Relaxed structures from a DFT study of Cl on C's site in B4C (Cm)

They can include metastable forms and reference structures, such as a clean host or a free molecule. Learned potentials proposed many of the starting structures, and made any amorphous part.

A periodic cell (B96C23Cl, charge +3), relaxed in r2SCAN:
120
Lattice="-4.8622 0 8.8409 -8.7521 -5.594 -0.0004 8.7521 -5.594 0.0004" pbc="T T T"
B -4.351 -8.4 0.003
B 0.009 -5.596 0.002
B -4.35 -2.79 0.006
B 0.907 -9.739 0.474
B -3.49 -6.961 0.527
B 0.871 -7.029 0.53
B 5.262 -6.946 0.523
B -3.489 -4.227 0.529
B 0.869 -4.161 0.53
B 5.265 -4.242 0.521
B 0.911 -1.451 0.472
B -1.98 -9.287 1.335
B -1.984 -7.487 1.34
B -6.323 -6.504 1.293
B 2.384 -6.497 1.349
B -6.323 -4.689 1.291
B 2.384 -4.695 1.346
B -1.984 -3.705 1.343
B -1.98 -1.906 1.333
B -0.546 -10.257 1.351
B -4.924 -7.49 1.419
B 3.813 -7.477 1.432
B -0.568 -6.5 1.438
B -0.568 -4.688 1.436
B -4.924 -3.698 1.422
B 3.813 -3.71 1.432
B -0.546 -0.934 1.353
B 1.012 -9.734 2.204
B 1.014 -1.458 2.202
B -3.427 -6.961 2.27
B 0.944 -7.017 2.278
B 5.329 -6.98 2.27
B -3.425 -4.227 2.271
B 0.943 -4.173 2.278
B 5.331 -4.208 2.266
B -8.569 -5.598 2.603
B -6.848 -5.595 2.722
B -2.557 -8.378 2.774
B 1.818 -5.594 2.795
B -2.558 -2.811 2.778
B -4.35 -8.385 2.9
B 0.027 -5.596 2.913
B -4.351 -2.805 2.902
C 1.069 -8.413 3.094
C -3.299 -5.595 3.099
C 5.462 -5.593 3.078
C 1.07 -2.779 3.094
B 4.083 -5.599 3.486
B -0.275 -8.338 3.566
B -4.639 -5.595 3.586
B -0.275 -2.854 3.564
C -1.626 -8.359 4.078
C -5.992 -5.594 4.072
C 2.779 -5.594 4.074
C -1.625 -2.831 4.079
Cl -9.269 -5.595 4.316
C -5.079 -8.385 4.384
B 1.944 -8.389 4.417
B -2.438 -5.597 4.42
C -0.694 -5.594 4.4
C -5.079 -2.803 4.386
B 1.944 -2.803 4.416
B 6.053 -5.59 4.469
B -5.935 -6.952 4.941
B 2.82 -6.952 4.933
B -5.933 -4.239 4.941
B 2.824 -4.238 4.931
B -1.549 -6.997 4.957
B -1.553 -4.193 4.956
B -1.79 -9.513 5.056
B -1.767 -1.669 5.052
B -4.45 -9.266 5.762
B -4.422 -7.48 5.76
B -0.038 -6.492 5.773
B -0.038 -4.699 5.771
B -4.423 -3.713 5.762
B -4.449 -1.925 5.76
B -3.054 -10.279 5.898
B -7.334 -7.528 5.882
B 1.387 -7.465 5.851
B -3 -6.498 5.862
B -3.001 -4.691 5.859
B -7.333 -3.66 5.885
B 1.387 -3.724 5.852
B -3.052 -0.911 5.894
B -8.756 -6.659 5.989
B -8.753 -4.528 5.999
B -1.518 -9.741 6.741
B -5.847 -6.965 6.7
B -1.475 -7.008 6.703
B 2.898 -6.965 6.686
B -5.845 -4.225 6.7
B -1.478 -4.18 6.702
B 2.899 -4.225 6.686
B -1.516 -1.444 6.74
B -4.976 -8.384 7.208
B -0.599 -5.593 7.223
B -4.976 -2.804 7.207
B -6.757 -8.407 7.338
B -11.154 -5.594 7.348
B -9.361 -5.593 7.254
B -2.401 -5.595 7.339
B -6.758 -2.784 7.339
C -1.345 -8.376 7.542
C -5.726 -5.595 7.525
C 3.037 -5.596 7.493
C -1.348 -2.811 7.538
B -2.684 -8.324 8.033
B -7.052 -5.593 8.04
B 1.692 -5.594 7.977
B -2.688 -2.862 8.027
C -4.032 -8.374 8.488
C -8.407 -5.591 8.519
C 0.358 -5.593 8.502
C -4.034 -2.814 8.487
C -7.489 -8.397 8.815
C -11.862 -5.594 8.791
C -3.128 -5.594 8.824
B 3.914 -5.596 8.79
C -7.487 -2.789 8.818

A periodic cell (B96C23Cl, charge +1), relaxed in r2SCAN:
120
Lattice="-4.8622 0 8.8409 -8.7521 -5.594 -0.0004 8.7521 -5.594 0.0004" pbc="T T T"
B 0.001 -5.595 0.008
B 0.906 -9.739 0.473
B -3.486 -6.959 0.526
B 0.877 -7.027 0.532
B 5.258 -6.951 0.52
B -3.484 -4.229 0.527
B 0.875 -4.161 0.531
B 5.26 -4.238 0.52
B 0.911 -1.449 0.471
B -1.985 -9.291 1.339
B -1.982 -7.492 1.346
B -6.309 -6.501 1.266
B -6.309 -4.69 1.265
B -1.982 -3.7 1.349
B -1.985 -1.9 1.337
B -0.546 -10.26 1.364
B -4.919 -7.49 1.408
B 3.814 -7.484 1.419
B -0.565 -6.501 1.44
B 2.389 -6.497 1.353
B -0.566 -4.686 1.438
B 2.389 -4.693 1.352
B -4.919 -3.697 1.409
B 3.814 -3.702 1.423
B -0.545 -0.928 1.369
B 1.027 -9.742 2.195
B 1.031 -1.447 2.191
B -3.42 -6.972 2.271
B 0.946 -7.018 2.282
B 5.323 -6.962 2.265
B -3.42 -4.216 2.272
B 0.945 -4.169 2.283
B 5.324 -4.226 2.264
B -8.573 -5.595 2.62
B -6.795 -5.594 2.67
B -2.553 -8.397 2.781
B 1.828 -5.593 2.804
B -2.556 -2.791 2.783
B -4.355 -8.394 2.897
B 0.03 -5.594 2.911
B -4.355 -2.795 2.897
C 1.054 -8.417 3.098
C -3.264 -5.595 3.085
C 5.401 -5.595 3.065
C 1.054 -2.77 3.098
B -0.298 -8.399 3.574
B -4.593 -5.593 3.578
B 4.092 -5.597 3.594
B -0.299 -2.793 3.574
C -5.945 -5.594 4.05
C -1.634 -8.411 4.097
C 2.755 -5.594 4.109
C -1.635 -2.775 4.099
C -5.093 -8.391 4.394
B 1.925 -8.396 4.432
Cl -8.572 -5.611 4.444
B -2.419 -5.596 4.417
C -0.691 -5.593 4.401
C -5.092 -2.797 4.392
B 1.925 -2.795 4.434
B 6.166 -5.589 4.483
B -5.941 -6.954 4.944
B -5.939 -4.236 4.942
B -1.782 -9.728 4.961
B -1.552 -7.029 4.95
B 2.797 -6.957 4.951
B -1.555 -4.162 4.951
B 2.802 -4.232 4.951
B -1.773 -1.463 4.965
B -4.468 -9.273 5.785
B -4.436 -7.485 5.764
B -0.053 -6.495 5.776
B -3.005 -4.687 5.848
B -0.053 -4.697 5.775
B -4.435 -3.708 5.764
B -4.467 -1.919 5.779
B -3.135 -10.309 5.895
B -7.358 -7.544 5.938
B 1.374 -7.467 5.869
B -3.005 -6.502 5.851
B 1.375 -3.723 5.871
B -7.36 -3.649 5.934
B -3.134 -0.874 5.889
B -8.802 -6.671 5.98
B -8.802 -4.528 5.963
B -1.554 -9.756 6.677
B -5.859 -6.966 6.709
B -1.488 -7.015 6.696
B 2.885 -6.967 6.699
B -5.858 -4.223 6.707
B -1.489 -4.174 6.697
B 2.886 -4.223 6.701
B -1.553 -1.431 6.682
B -4.986 -8.384 7.217
B -0.616 -5.594 7.22
B -4.986 -2.804 7.214
B -11.197 -5.593 7.323
B -9.403 -5.593 7.251
B -2.41 -5.595 7.332
B -6.755 -8.414 7.354
B -6.758 -2.779 7.352
C -1.344 -8.393 7.517
C -5.742 -5.595 7.536
C 3.026 -5.597 7.509
C -1.346 -2.797 7.518
B -2.683 -8.355 7.992
B -7.086 -5.593 8.014
B 1.68 -5.595 7.983
B -2.687 -2.833 7.99
C -4.023 -8.37 8.486
C -8.429 -5.592 8.517
C 0.345 -5.593 8.498
C -4.026 -2.816 8.485
B -9.216 -8.393 8.831
C -7.488 -8.395 8.82
C -11.863 -5.593 8.779
C -3.13 -5.593 8.825
B -9.215 -2.797 8.83
C -7.488 -2.792 8.82
B -4.841 0 8.8

A periodic cell (B96C23Cl, charge +1, atomic moments summing to 1.3 μB), relaxed in r2SCAN:
120
Lattice="-4.8622 0 8.8409 -8.7521 -5.594 -0.0004 8.7521 -5.594 0.0004" pbc="T T T"
B -4.349 -8.403 0
B -0.003 -5.596 0.005
B -4.349 -2.789 0
B 0.907 -9.738 0.467
B -3.487 -6.959 0.522
B 0.872 -7.029 0.528
B 5.265 -6.946 0.528
B -3.486 -4.23 0.521
B 0.872 -4.161 0.529
B 5.267 -4.243 0.527
B 0.909 -1.451 0.467
B -1.979 -9.288 1.344
B -1.984 -7.489 1.346
B -6.314 -6.506 1.265
B 2.386 -6.497 1.349
B -6.313 -4.688 1.262
B 2.387 -4.694 1.348
B -1.984 -3.704 1.348
B -1.98 -1.905 1.341
B -0.542 -10.258 1.357
B -4.919 -7.494 1.408
B 3.818 -7.475 1.427
B -0.566 -6.499 1.441
B -0.565 -4.687 1.439
B -4.919 -3.693 1.41
B 3.818 -3.711 1.431
B -0.543 -0.929 1.363
B 1.025 -9.74 2.187
B 1.025 -1.45 2.186
B -3.427 -6.967 2.268
B 0.946 -7.018 2.279
B 5.331 -6.968 2.277
B -3.426 -4.222 2.268
B 0.945 -4.17 2.282
B 5.333 -4.22 2.275
B -8.57 -5.595 2.611
B -6.808 -5.594 2.668
B -2.556 -8.384 2.786
B 1.836 -5.594 2.797
B -2.559 -2.805 2.787
B -4.355 -8.39 2.9
B 0.034 -5.595 2.915
B -4.356 -2.8 2.9
C 1.051 -8.415 3.093
C -3.291 -5.595 3.094
C 5.493 -5.594 3.086
C 1.047 -2.772 3.095
B -0.297 -8.386 3.582
B -4.623 -5.594 3.592
B 4.152 -5.599 3.582
B -0.3 -2.8 3.586
C -1.639 -8.376 4.094
C -5.981 -5.595 4.055
C 2.8 -5.595 4.077
C -1.644 -2.813 4.095
C -5.095 -8.387 4.389
B 1.924 -8.387 4.424
Cl -8.649 -5.595 4.41
B -2.433 -5.597 4.422
C -0.697 -5.594 4.403
C -5.095 -2.803 4.388
B 1.924 -2.805 4.425
B 6.194 -5.596 4.494
B -5.96 -6.956 4.943
B 2.813 -6.951 4.939
B -5.96 -4.235 4.941
B 2.815 -4.239 4.938
B -1.751 -9.635 5.034
B -1.556 -7.015 4.952
B -1.559 -4.176 4.952
B -1.751 -1.554 5.032
B -4.46 -9.272 5.768
B -4.442 -7.481 5.758
B -0.052 -6.491 5.775
B -0.053 -4.7 5.773
B -4.443 -3.713 5.758
B -4.459 -1.921 5.766
B -3.082 -10.268 5.898
B -7.373 -7.554 5.917
B 1.381 -7.451 5.859
B -8.854 -6.741 5.947
B -3.009 -6.5 5.858
B -3.009 -4.689 5.855
B -8.855 -4.445 5.95
B 1.381 -3.735 5.861
B -7.376 -3.633 5.919
B -3.084 -0.919 5.898
B -1.582 -9.751 6.731
B -5.869 -6.968 6.701
B -1.488 -7.012 6.699
B 2.893 -6.963 6.69
B -5.87 -4.221 6.699
B -1.489 -4.176 6.7
B 2.894 -4.226 6.69
B -1.579 -1.436 6.73
B -4.986 -8.385 7.207
B -9.372 -5.593 7.217
B -0.614 -5.593 7.222
B -4.987 -2.805 7.206
B -6.758 -8.417 7.345
B -11.197 -5.595 7.331
B -2.41 -5.595 7.335
B -6.76 -2.775 7.345
C -1.339 -8.377 7.538
C -5.745 -5.594 7.529
C 3.034 -5.596 7.499
C -1.343 -2.812 7.537
B -2.682 -8.355 8.005
B -7.087 -5.595 8.008
B 1.687 -5.595 7.973
B -2.687 -2.832 8.002
C -4.028 -8.37 8.479
C -8.427 -5.594 8.511
C 0.355 -5.594 8.498
C -4.032 -2.818 8.479
C -7.487 -8.401 8.821
C -11.87 -5.594 8.778
C -3.134 -5.594 8.823
C -7.486 -2.788 8.822
B -4.84 -0.002 8.795

A periodic cell (B96C23Cl, charge -1), relaxed in r2SCAN:
120
Lattice="-4.8622 0 8.8409 -8.7521 -5.594 -0.0004 8.7521 -5.594 0.0004" pbc="T T T"
B 0 -5.585 0.016
B 0.933 -9.739 0.425
B -3.486 -6.956 0.506
B 0.88 -7.012 0.534
B 5.258 -6.954 0.52
B -3.482 -4.231 0.505
B 5.275 -4.235 0.526
B 0.872 -4.145 0.546
B 0.903 -1.449 0.48
B -6.295 -4.699 1.244
B -0.505 -10.246 1.308
B -1.962 -9.275 1.34
B -1.978 -7.474 1.342
B -6.315 -6.51 1.279
B -1.984 -3.701 1.348
B -1.984 -1.903 1.342
B -4.916 -7.492 1.4
B 3.806 -7.48 1.41
B -0.56 -6.486 1.442
B 2.384 -6.477 1.358
B -0.566 -4.677 1.444
B 2.382 -4.669 1.373
B -4.915 -3.699 1.388
B 3.825 -3.701 1.431
B -0.544 -0.909 1.356
B 1.083 -9.702 2.123
B 1.014 -1.439 2.226
B -3.429 -6.961 2.26
B 0.948 -7.002 2.285
B 5.316 -6.971 2.26
B -3.431 -4.217 2.257
B 5.344 -4.218 2.264
B 0.917 -4.136 2.317
B -8.524 -5.569 2.582
B -6.815 -5.584 2.676
B -2.544 -8.368 2.785
B 1.841 -5.576 2.811
B -2.562 -2.804 2.79
B -4.348 -8.394 2.886
B 0.025 -5.584 2.916
B -4.367 -2.799 2.881
C 1.02 -8.385 3.046
C 5.421 -5.594 3.028
C -3.309 -5.589 3.094
C 0.99 -2.745 3.144
B -0.328 -8.666 3.625
B -4.643 -5.592 3.587
B 4.189 -5.627 3.73
B -0.33 -2.53 3.799
C -1.692 -8.322 4.145
C -5.995 -5.595 4.063
C 2.783 -5.607 4.112
Cl -9.063 -4.846 4.087
C -1.697 -2.835 4.106
C -5.09 -8.393 4.386
B 1.893 -8.405 4.403
B -2.452 -5.577 4.431
C -0.71 -5.589 4.404
C -5.107 -2.81 4.385
B 1.928 -2.794 4.422
B 6.082 -5.658 4.492
B -5.963 -6.959 4.941
B -1.586 -6.986 4.946
B 2.777 -6.974 4.949
B -5.952 -4.236 4.939
B -1.583 -4.161 4.949
B 2.798 -4.242 4.948
B -2.006 -9.582 5.023
B -1.625 -1.439 4.954
B -4.465 -9.274 5.78
B -4.445 -7.479 5.76
B -8.851 -6.634 5.831
B -0.072 -6.497 5.77
B -0.067 -4.698 5.766
B -4.446 -3.714 5.771
B -4.475 -1.943 5.783
B -3.137 -10.376 5.912
B -7.393 -7.516 5.897
B 1.344 -7.496 5.855
B -3.02 -6.486 5.866
B -8.706 -4.757 5.933
B -3.017 -4.686 5.869
B -7.364 -3.713 5.92
B 1.368 -3.716 5.862
B -3.092 -0.989 5.875
B -1.5 -9.776 6.654
B -5.875 -6.965 6.696
B -1.498 -7.015 6.697
B 2.864 -6.987 6.688
B -5.859 -4.23 6.702
B -1.5 -4.185 6.701
B 2.877 -4.22 6.694
B -1.539 -1.488 6.697
B -4.994 -8.377 7.207
B -9.429 -5.674 7.213
B -0.623 -5.596 7.217
B -5.007 -2.815 7.218
B -6.772 -8.399 7.335
B -11.198 -5.647 7.309
B -2.419 -5.594 7.342
B -6.78 -2.801 7.337
C -1.339 -8.406 7.507
C -5.738 -5.596 7.535
C 3.023 -5.606 7.491
C -1.355 -2.844 7.552
B -2.677 -8.353 7.97
B -7.096 -5.599 7.966
B 1.682 -5.599 7.976
B -2.7 -2.814 7.984
C -4.016 -8.351 8.464
C -8.436 -5.592 8.48
C 0.349 -5.592 8.494
C -4.043 -2.808 8.485
C -7.486 -8.383 8.814
C -11.85 -5.616 8.764
C -3.131 -5.577 8.833
B -9.22 -2.795 8.821
C -7.491 -2.797 8.815
B -0.461 -2.811 8.837
B -4.825 -0.002 8.774

A periodic cell (B96C23Cl, charge -3), relaxed in r2SCAN:
120
Lattice="-4.8622 0 8.8409 -8.7521 -5.594 -0.0004 8.7521 -5.594 0.0004" pbc="T T T"
B -8.716 -5.581 0.008
B -0.011 -5.582 0.016
B 0.914 -9.723 0.499
B -3.496 -6.975 0.491
B 0.877 -7.017 0.539
B 5.265 -6.966 0.516
B -3.498 -4.253 0.482
B 5.266 -4.249 0.525
B 0.859 -4.125 0.545
B 0.89 -1.444 0.522
B -1.99 -7.494 1.325
B -6.325 -6.511 1.285
B -6.313 -4.68 1.271
B -1.988 -3.704 1.323
B -0.527 -10.243 1.415
B -1.977 -9.283 1.353
B -4.931 -7.5 1.388
B 3.806 -7.483 1.407
B -0.572 -6.499 1.439
B 2.366 -6.481 1.368
B -0.576 -4.679 1.44
B 2.355 -4.664 1.376
B -4.92 -3.701 1.387
B 3.806 -3.713 1.432
B -1.974 -1.905 1.352
B -0.538 -0.898 1.433
B 1.034 -9.694 2.227
B -3.442 -6.973 2.229
B -3.425 -4.227 2.231
B -7.745 -7.021 2.262
B 0.918 -7.03 2.308
B 5.327 -6.975 2.257
B 5.329 -4.229 2.26
B 0.877 -4.112 2.341
B -6.769 -5.579 2.671
B -8.533 -5.547 2.728
B -2.572 -8.361 2.756
B 1.811 -5.57 2.809
B -2.559 -2.83 2.772
B -4.357 -8.396 2.876
B 0.011 -5.591 2.914
B -4.346 -2.797 2.869
C 1 -8.377 3.147
C -3.252 -5.603 3.058
C 5.444 -5.607 3.05
C 0.929 -2.725 3.216
B -4.565 -5.594 3.564
B 4.162 -5.589 3.633
B -0.277 -8.642 4.016
C -1.756 -8.339 4.045
B -0.381 -2.457 4.032
C -5.902 -5.585 4.056
C 2.796 -5.576 4.086
C -1.766 -2.906 4.102
C -5.086 -8.394 4.393
B 1.997 -8.343 4.383
B -2.433 -5.621 4.424
C -0.707 -5.609 4.402
C -5.055 -2.778 4.38
B 1.939 -2.805 4.432
Cl -8.393 -5.471 4.516
B -2.448 -0.004 4.453
B -1.815 -9.677 4.903
B -1.588 -7.055 4.927
B -5.943 -6.962 4.948
B 2.85 -6.924 4.946
B -5.918 -4.197 4.93
B -1.595 -4.201 4.947
B 2.83 -4.238 4.956
B -1.695 -1.553 4.972
B -8.85 -4.02 5.405
B -0.057 -6.514 5.747
B -4.44 -9.313 5.808
B -4.439 -7.51 5.769
B -8.93 -6.869 5.841
B -0.067 -4.72 5.755
B -4.426 -3.702 5.777
B -4.434 -1.908 5.77
B -3.07 -10.32 5.907
B -7.387 -7.593 5.925
B 1.433 -7.403 5.853
B -3.015 -6.524 5.87
B -3.016 -4.724 5.874
B 1.395 -3.762 5.871
B -7.336 -3.548 5.889
B -3.071 -0.946 5.858
B -10.174 -4.236 6.583
B -1.494 -7.055 6.687
B -5.872 -6.974 6.702
B 2.92 -6.942 6.698
B -5.871 -4.203 6.69
B -1.5 -4.224 6.699
B 2.897 -4.233 6.711
B -1.674 -1.537 6.751
B -4.988 -8.389 7.223
B -9.419 -5.76 7.152
B -0.619 -5.63 7.206
B -4.986 -2.788 7.222
B -6.762 -8.426 7.348
B -11.173 -5.644 7.319
B -2.417 -5.621 7.342
B -6.754 -2.755 7.329
C -1.325 -8.451 7.494
C -5.754 -5.584 7.524
C 3.049 -5.59 7.546
C -1.354 -2.917 7.559
B -2.675 -8.422 7.927
B -7.125 -5.606 7.931
B -2.712 -2.679 7.888
B 1.693 -5.606 7.986
C -4.002 -8.362 8.481
C -8.451 -5.627 8.458
C 0.352 -5.606 8.485
C -4.033 -2.788 8.498
C -7.492 -8.41 8.815
C -11.856 -5.591 8.793
C -3.139 -5.578 8.839
B -9.221 -2.808 8.811
C -7.486 -2.791 8.802
B -0.475 -2.835 8.834

A periodic cell (B96C23Cl, charge -2, atomic moments summing to 0.7 μB), relaxed in r2SCAN:
120
Lattice="-4.8622 0 8.8409 -8.7521 -5.594 -0.0004 8.7521 -5.594 0.0004" pbc="T T T"
B -4.347 -8.399 0.007
B -0.004 -5.603 0.029
C 1.728 -5.605 0.003
B -4.345 -2.775 0.018
B 0.951 -1.445 0.395
B 0.905 -9.726 0.46
B -3.474 -6.952 0.527
B 5.279 -6.945 0.546
B -3.473 -4.216 0.543
B 0.875 -4.171 0.543
B 5.268 -4.233 0.541
B 0.878 -7.039 0.554
B -6.277 -6.484 1.221
B -0.533 -10.274 1.314
B -1.974 -9.286 1.349
B -6.302 -4.663 1.261
B -1.95 -1.904 1.343
B -0.489 -0.94 1.257
B -4.904 -7.485 1.398
B -1.975 -7.489 1.361
B 3.832 -7.474 1.449
B 2.384 -6.518 1.389
B 2.385 -4.707 1.367
B -4.907 -3.678 1.42
B -1.969 -3.704 1.374
B 3.816 -3.706 1.438
B -0.56 -6.508 1.462
B -0.557 -4.698 1.459
B 1.112 -1.484 2.083
B 1.019 -9.749 2.2
B 0.917 -7.059 2.334
B -3.426 -6.968 2.277
B 5.355 -6.956 2.286
B -3.416 -4.206 2.29
B 0.947 -4.179 2.299
B 5.332 -4.217 2.282
B -8.499 -5.627 2.479
B -6.803 -5.597 2.638
B -2.549 -8.381 2.806
B 1.856 -5.608 2.824
B -2.523 -2.792 2.823
B -4.36 -8.387 2.896
B 0.034 -5.603 2.933
B -4.34 -2.783 2.91
C 5.442 -5.588 3.049
C 1.026 -2.781 3.036
C -3.312 -5.591 3.111
C 0.971 -8.463 3.151
B -4.651 -5.595 3.594
B -0.307 -2.436 3.626
B 4.245 -5.57 3.821
B -0.339 -8.725 3.851
Cl -9.043 -6.228 3.968
C -1.702 -8.348 4.134
C -6.009 -5.591 4.05
C 2.804 -5.585 4.126
C -1.648 -2.82 4.175
C -5.116 -8.371 4.393
B 1.911 -8.404 4.428
B -2.45 -5.593 4.448
C -0.714 -5.591 4.416
C -5.1 -2.791 4.401
B 1.878 -2.776 4.403
B 6.098 -5.559 4.53
B -5.989 -6.946 4.941
B -5.973 -4.235 4.943
B -1.638 -9.741 4.988
B -1.59 -7.021 4.962
B 2.773 -6.951 4.962
B -1.579 -4.172 4.957
B 2.775 -4.211 4.95
B -1.882 -1.544 5.098
B -4.48 -9.239 5.791
B -4.469 -7.462 5.769
B -0.079 -6.494 5.777
B -0.073 -4.695 5.776
B -4.459 -3.709 5.766
B -4.492 -1.911 5.798
B -3.097 -10.208 5.894
B -7.419 -7.484 5.93
B 1.344 -7.484 5.869
B -3.028 -6.489 5.883
B -3.019 -4.684 5.877
B -8.873 -4.586 5.856
B -7.414 -3.692 5.91
B 1.341 -3.693 5.859
B -3.152 -0.864 5.933
B -8.827 -6.518 6.018
B -1.531 -9.707 6.725
B -5.891 -6.952 6.703
B -1.506 -7 6.715
B 2.848 -6.977 6.699
B -5.887 -4.229 6.702
B -1.495 -4.172 6.711
B 2.859 -4.195 6.684
B -1.542 -1.416 6.743
B -5.018 -8.362 7.217
B -0.624 -5.59 7.229
B -5.014 -2.815 7.212
B -6.787 -8.389 7.342
B -11.209 -5.541 7.317
B -9.423 -5.538 7.262
B -6.787 -2.795 7.348
B -2.42 -5.591 7.354
C -5.748 -5.592 7.548
C 3.013 -5.582 7.474
C -1.343 -8.34 7.573
C -1.333 -2.814 7.555
B -2.694 -8.377 7.975
B -7.103 -5.586 7.99
B 1.681 -5.583 7.982
B -2.681 -2.829 7.971
C -4.038 -8.359 8.472
C -8.429 -5.574 8.529
C 0.351 -5.59 8.507
C -4.024 -2.843 8.453
B 3.935 -5.588 8.741
C -7.488 -8.383 8.829
C -11.852 -5.553 8.751
C -7.487 -2.797 8.834

A periodic cell (B96C23Cl, atomic moments summing to 0.6 μB), relaxed in r2SCAN:
120
Lattice="-4.8622 0 8.8409 -8.7521 -5.594 -0.0004 8.7521 -5.594 0.0004" pbc="T T T"
B -0.003 -5.596 0.009
B 0.906 -9.74 0.477
B -3.485 -6.96 0.518
B 0.876 -7.029 0.53
B 5.262 -6.95 0.529
B -3.483 -4.23 0.518
B 0.874 -4.161 0.531
B 5.264 -4.24 0.528
B 0.91 -1.45 0.475
B -1.981 -9.292 1.349
B -1.981 -7.495 1.343
B -6.309 -6.505 1.261
B -6.309 -4.688 1.259
B -1.981 -3.699 1.345
B -1.981 -1.901 1.346
B -0.54 -10.262 1.38
B -4.916 -7.492 1.405
B 3.817 -7.482 1.426
B -0.564 -6.502 1.442
B 2.389 -6.498 1.352
B -0.564 -4.687 1.44
B 2.389 -4.693 1.351
B -4.916 -3.696 1.407
B 3.818 -3.706 1.43
B -0.538 -0.927 1.385
B 1.031 -9.744 2.194
B 1.035 -1.447 2.192
B -3.418 -6.973 2.265
B 0.947 -7.021 2.284
B 5.328 -6.962 2.275
B -3.416 -4.217 2.265
B 0.945 -4.169 2.285
B 5.33 -4.228 2.274
B -8.565 -5.596 2.648
B -6.776 -5.595 2.66
B -2.552 -8.391 2.789
B 1.837 -5.594 2.803
B -2.554 -2.798 2.79
B -4.352 -8.394 2.899
B 0.035 -5.596 2.915
B -4.352 -2.797 2.898
C 1.049 -8.419 3.1
C -3.246 -5.596 3.076
C 5.43 -5.596 3.077
C 1.048 -2.772 3.102
B -0.303 -8.415 3.595
B -4.568 -5.594 3.571
B 4.127 -5.598 3.624
B -0.303 -2.776 3.595
C -5.918 -5.595 4.042
C -1.641 -8.383 4.102
C 2.772 -5.594 4.104
C -1.642 -2.804 4.102
C -5.093 -8.393 4.396
B 1.924 -8.395 4.432
Cl -8.457 -5.612 4.439
B -2.418 -5.596 4.421
C -0.692 -5.594 4.406
C -5.093 -2.796 4.394
B 1.925 -2.797 4.434
B 6.255 -5.593 4.478
B -5.94 -6.958 4.94
B -5.939 -4.234 4.938
B -1.73 -9.721 4.984
B -1.558 -7.025 4.95
B 2.8 -6.955 4.953
B -1.561 -4.166 4.95
B 2.804 -4.235 4.953
B -1.732 -1.472 4.986
B -4.463 -9.283 5.787
B -4.439 -7.49 5.764
B -0.055 -6.494 5.775
B -0.055 -4.699 5.773
B -4.439 -3.704 5.763
B -4.463 -1.91 5.782
B -3.106 -10.286 5.882
B -7.382 -7.55 5.934
B 1.373 -7.463 5.869
B -8.861 -6.701 5.923
B -3.008 -6.502 5.856
B -3.009 -4.688 5.853
B -8.862 -4.496 5.91
B 1.375 -3.728 5.872
B -7.386 -3.643 5.93
B -3.107 -0.9 5.882
B -1.589 -9.756 6.697
B -5.869 -6.968 6.702
B -1.49 -7.016 6.697
B 2.884 -6.967 6.701
B -5.869 -4.223 6.7
B -1.491 -4.174 6.698
B 2.886 -4.225 6.702
B -1.587 -1.433 6.699
B -4.991 -8.385 7.215
B -9.393 -5.593 7.216
B -0.617 -5.594 7.22
B -4.992 -2.805 7.213
B -11.213 -5.594 7.318
B -2.41 -5.596 7.333
B -6.764 -2.78 7.348
B -6.76 -8.415 7.35
C -1.344 -8.385 7.527
C -5.745 -5.595 7.533
C 3.025 -5.598 7.516
C -1.346 -2.807 7.528
B -2.688 -8.381 7.983
B -7.094 -5.595 7.996
B 1.679 -5.596 7.985
B -2.691 -2.81 7.981
C -4.027 -8.373 8.485
C -8.431 -5.594 8.505
C 0.344 -5.594 8.5
C -4.03 -2.816 8.483
B -9.215 -8.399 8.835
C -7.488 -8.4 8.821
C -11.869 -5.593 8.777
C -3.133 -5.593 8.823
B -9.216 -2.793 8.834
C -7.487 -2.79 8.82
B -4.841 -0.002 8.81
